Relaxed structures: P63/mmc TaS2(0001) on P42/nmc ZrO2(100)

10 cells of TaS2(0001) on 5 of ZrO2(100), with [14-50] along [02-1]; the film is strained by +2.5% and −4.5% in the plane and +1.1% along its normal. The learned potential PET-MAD placed the film on the substrate, for up to three pairs of terminations. DFT then relaxed up to 6 Å on each side of the interface, with the rest of the substrate held and the rest of the film rigid, and the same atoms of each slab alone.

The interface (110 O, 40 S, 20 Ta and 55 Zr atoms), relaxed in r2SCAN+rVV10:
225
Lattice="-7.1917 5.2012 0 -3.5958 -10.4024 0 0 0 43.2" pbc="T T F"
O -5.395 -6.974 6.635
O -8.991 -4.224 6.58
O -5.395 -4.224 6.58
O -1.799 -4.224 6.58
O -8.99 -1.773 6.635
O -5.395 -1.773 6.635
O -1.799 -1.773 6.635
O -5.395 0.977 6.58
O -1.799 0.977 6.58
O -5.395 3.429 6.635
Zr -3.596 -8.295 6.92
Zr -7.192 -3.094 6.92
Zr -3.596 -3.094 6.92
Zr -7.192 2.107 6.92
Zr -3.596 2.107 6.92
Zr -8.989 -5.644 8.185
Zr -5.393 -5.644 8.185
Zr -8.989 -0.442 8.185
Zr -5.393 -0.442 8.185
Zr -1.797 -0.442 8.185
O -3.594 -9.653 8.439
O -7.19 -4.452 8.439
O -3.594 -4.452 8.439
O -7.19 0.749 8.439
O -3.594 0.749 8.439
O -7.193 -7.013 8.472
O -3.597 -7.013 8.472
O -7.193 -1.812 8.472
O -3.597 -1.812 8.472
O -7.193 3.389 8.472
O -8.992 -6.217 10.249
O -5.396 -6.217 10.249
O -8.992 -1.016 10.249
O -5.396 -1.016 10.249
O -1.8 -1.016 10.249
O -5.393 -8.805 10.404
Zr -3.593 -7.856 10.407
O -8.989 -3.604 10.404
O -5.393 -3.604 10.404
O -1.797 -3.604 10.404
Zr -7.189 -2.655 10.407
Zr -3.593 -2.655 10.407
O -5.393 1.598 10.404
Zr -7.189 2.546 10.407
Zr -3.593 2.546 10.407
O -3.596 -9.361 12.091
O -7.192 -6.761 12.091
O -3.596 -6.761 12.091
Zr -8.99 -5.201 12.091
Zr -5.394 -5.201 12.091
Zr -1.798 -5.201 12.091
O -7.192 -4.16 12.091
O -3.596 -4.16 12.091
O -7.192 -1.56 12.091
O -3.596 -1.56 12.091
Zr -5.394 0 12.091
Zr -1.798 0 12.091
O -7.192 1.041 12.091
O -3.596 1.041 12.091
O -7.192 3.642 12.091
O -5.394 -8.843 13.889
Zr -3.596 -7.802 13.889
O -8.99 -6.242 13.889
O -5.394 -6.242 13.889
O -8.99 -3.642 13.889
O -5.394 -3.642 13.889
O -1.798 -3.642 13.889
Zr -7.192 -2.601 13.889
Zr -3.596 -2.601 13.889
O -8.99 -1.041 13.889
O -5.394 -1.041 13.889
O -1.798 -1.041 13.889
O -5.394 1.56 13.889
Zr -7.192 2.601 13.889
Zr -3.596 2.601 13.889
O -3.596 -9.361 15.687
O -7.192 -6.761 15.687
O -3.596 -6.761 15.687
Zr -8.99 -5.201 15.687
Zr -5.394 -5.201 15.687
Zr -1.798 -5.201 15.687
O -7.192 -4.16 15.687
O -3.596 -4.16 15.687
O -7.192 -1.56 15.687
O -3.596 -1.56 15.687
Zr -5.394 0 15.687
Zr -1.798 0 15.687
O -7.192 1.041 15.687
O -3.596 1.041 15.687
O -7.192 3.642 15.687
O -5.394 -8.843 17.485
Zr -3.596 -7.802 17.485
O -8.99 -6.242 17.485
O -5.394 -6.242 17.485
O -8.99 -3.642 17.485
O -5.394 -3.642 17.485
O -1.798 -3.642 17.485
Zr -7.192 -2.601 17.485
Zr -3.596 -2.601 17.485
O -8.99 -1.041 17.485
O -5.394 -1.041 17.485
O -1.798 -1.041 17.485
O -5.394 1.56 17.485
Zr -7.192 2.601 17.485
Zr -3.596 2.601 17.485
O -3.596 -9.361 19.283
O -7.192 -6.761 19.283
O -3.596 -6.761 19.283
Zr -8.99 -5.201 19.283
Zr -5.394 -5.201 19.283
Zr -1.798 -5.201 19.283
O -7.192 -4.16 19.283
O -3.596 -4.16 19.283
O -7.192 -1.56 19.283
O -3.596 -1.56 19.283
Zr -5.394 0 19.283
Zr -1.798 0 19.283
O -7.192 1.041 19.283
O -3.596 1.041 19.283
O -7.192 3.642 19.283
O -5.394 -8.809 20.986
Zr -3.596 -7.851 20.986
O -8.991 -3.615 20.994
O -5.394 -3.603 20.974
O -1.798 -3.606 20.984
Zr -7.192 -2.651 20.991
Zr -3.595 -2.648 20.994
O -5.394 1.586 21.004
Zr -3.595 2.549 20.985
Zr -7.194 2.553 20.991
O -8.99 -6.226 21.11
O -5.389 -6.217 21.109
O -8.997 -1.019 21.107
O -5.395 -1.017 21.118
O -1.794 -1.013 21.121
O -3.593 -9.564 22.916
O -7.175 -6.928 22.882
O -3.595 -6.934 22.886
O -3.612 -4.35 22.887
O -7.178 -4.35 22.893
O -7.212 -1.725 22.89
O -3.591 -1.722 22.899
O -7.208 0.842 22.907
O -3.586 0.846 22.928
O -7.195 3.469 22.899
Zr -8.975 -5.544 23.124
Zr -5.388 -5.546 23.128
Zr -9.013 -0.359 23.132
Zr -5.4 -0.332 23.132
Zr -1.792 -0.354 23.159
Zr -3.579 -8.204 24.47
Zr -7.187 -2.988 24.462
Zr -3.624 -2.991 24.467
Zr -7.221 2.193 24.458
Zr -3.567 2.224 24.463
O -5.38 -6.86 24.693
O -8.96 -4.139 24.723
O -5.393 -4.12 24.731
O -1.835 -4.141 24.71
O -9.016 -1.671 24.708
O -1.791 -1.672 24.731
O -5.413 -1.641 24.692
O -5.412 1.094 24.734
O -5.362 3.543 24.681
O -1.783 1.064 24.761
S -3.6 -5.711 27.41
S -6.865 -4.667 27.441
S -10.154 -3.614 27.448
S -7.529 -1.574 27.443
S -6.206 -7.81 27.474
S -4.252 -2.61 27.474
S -1.825 -0.486 27.527
S -5.032 0.514 27.538
S -8.205 1.58 27.506
S -5.784 3.66 27.514
Ta -4.275 -7.423 29.008
Ta -4.957 -4.397 28.997
Ta -8.234 -3.33 29
Ta -5.641 -1.233 29.036
Ta -8.909 -0.202 28.991
Ta -7.462 -6.41 29.053
Ta -2.363 -2.251 29.07
Ta -3.152 0.874 29.113
Ta -6.327 1.938 29.115
Ta -7.088 5.011 29.061
S -6.137 -7.76 30.63
S -3.599 -5.703 30.572
S -6.851 -4.623 30.581
S -10.116 -3.584 30.58
S -4.31 -2.623 30.561
S -7.571 -1.563 30.55
S -8.272 1.52 30.604
S -1.807 -0.508 30.657
S -5.056 0.483 30.661
S -5.763 3.684 30.667
S -4.776 -9.077 33.584
S -5.495 -5.956 33.584
S -8.731 -4.916 33.584
S -2.978 -3.876 33.584
S -6.214 -2.836 33.584
S -9.451 -1.795 33.584
S -3.697 -0.755 33.584
S -6.934 0.285 33.584
S -4.416 2.366 33.584
S -7.653 3.406 33.584
Ta -4.163 -7.321 35.141
Ta -7.4 -6.281 35.141
Ta -10.636 -5.24 35.141
Ta -4.883 -4.2 35.141
Ta -8.119 -3.16 35.141
Ta -2.365 -2.12 35.141
Ta -5.602 -1.079 35.141
Ta -8.838 -0.039 35.141
Ta -3.085 1.001 35.141
Ta -6.321 2.041 35.141
S -4.775 -9.077 36.709
S -5.494 -5.956 36.709
S -8.73 -4.916 36.709
S -2.977 -3.876 36.709
S -6.213 -2.835 36.709
S -9.449 -1.795 36.709
S -3.696 -0.755 36.709
S -6.932 0.286 36.709
S -4.415 2.366 36.709
S -7.651 3.406 36.709

The strained slab of P63/mmc TaS2(0001) alone (40 S and 20 Ta atoms), relaxed in r2SCAN+rVV10:
60
Lattice="-7.1917 5.2012 0 -3.5958 -10.4024 0 0 0 22.4" pbc="T T F"
S -6.131 -7.742 6.584
S -3.614 -5.661 6.584
S -6.85 -4.621 6.584
S -10.086 -3.581 6.584
S -4.333 -2.54 6.584
S -7.569 -1.5 6.584
S -1.816 -0.46 6.584
S -5.052 0.58 6.584
S -8.288 1.621 6.584
S -5.771 3.701 6.584
Ta -4.224 -7.412 8.153
Ta -7.46 -6.372 8.153
Ta -4.943 -4.291 8.153
Ta -8.179 -3.251 8.153
Ta -2.426 -2.211 8.153
Ta -5.662 -1.171 8.153
Ta -8.899 -0.13 8.153
Ta -3.145 0.91 8.153
Ta -6.381 1.95 8.153
Ta -7.101 5.071 8.153
S -6.13 -7.74 9.714
S -3.613 -5.659 9.714
S -6.85 -4.619 9.714
S -10.086 -3.579 9.714
S -4.333 -2.538 9.714
S -7.569 -1.498 9.714
S -1.815 -0.458 9.714
S -5.052 0.582 9.714
S -8.288 1.622 9.714
S -5.771 3.703 9.714
S -4.737 -9.073 12.691
S -5.456 -5.952 12.691
S -8.693 -4.912 12.691
S -2.939 -3.872 12.691
S -6.176 -2.832 12.691
S -9.412 -1.792 12.691
S -3.658 -0.751 12.691
S -6.895 0.289 12.691
S -4.378 2.369 12.691
S -7.614 3.41 12.691
Ta -4.124 -7.317 14.248
Ta -7.361 -6.277 14.248
Ta -10.597 -5.237 14.248
Ta -4.844 -4.196 14.248
Ta -8.08 -3.156 14.248
Ta -2.326 -2.116 14.248
Ta -5.563 -1.076 14.248
Ta -8.799 -0.036 14.248
Ta -3.046 1.005 14.248
Ta -6.282 2.045 14.248
S -4.736 -9.073 15.815
S -5.455 -5.952 15.815
S -8.691 -4.912 15.815
S -2.938 -3.872 15.815
S -6.174 -2.831 15.815
S -9.411 -1.791 15.815
S -3.657 -0.751 15.815
S -6.893 0.289 15.815
S -4.376 2.37 15.815
S -7.612 3.41 15.815
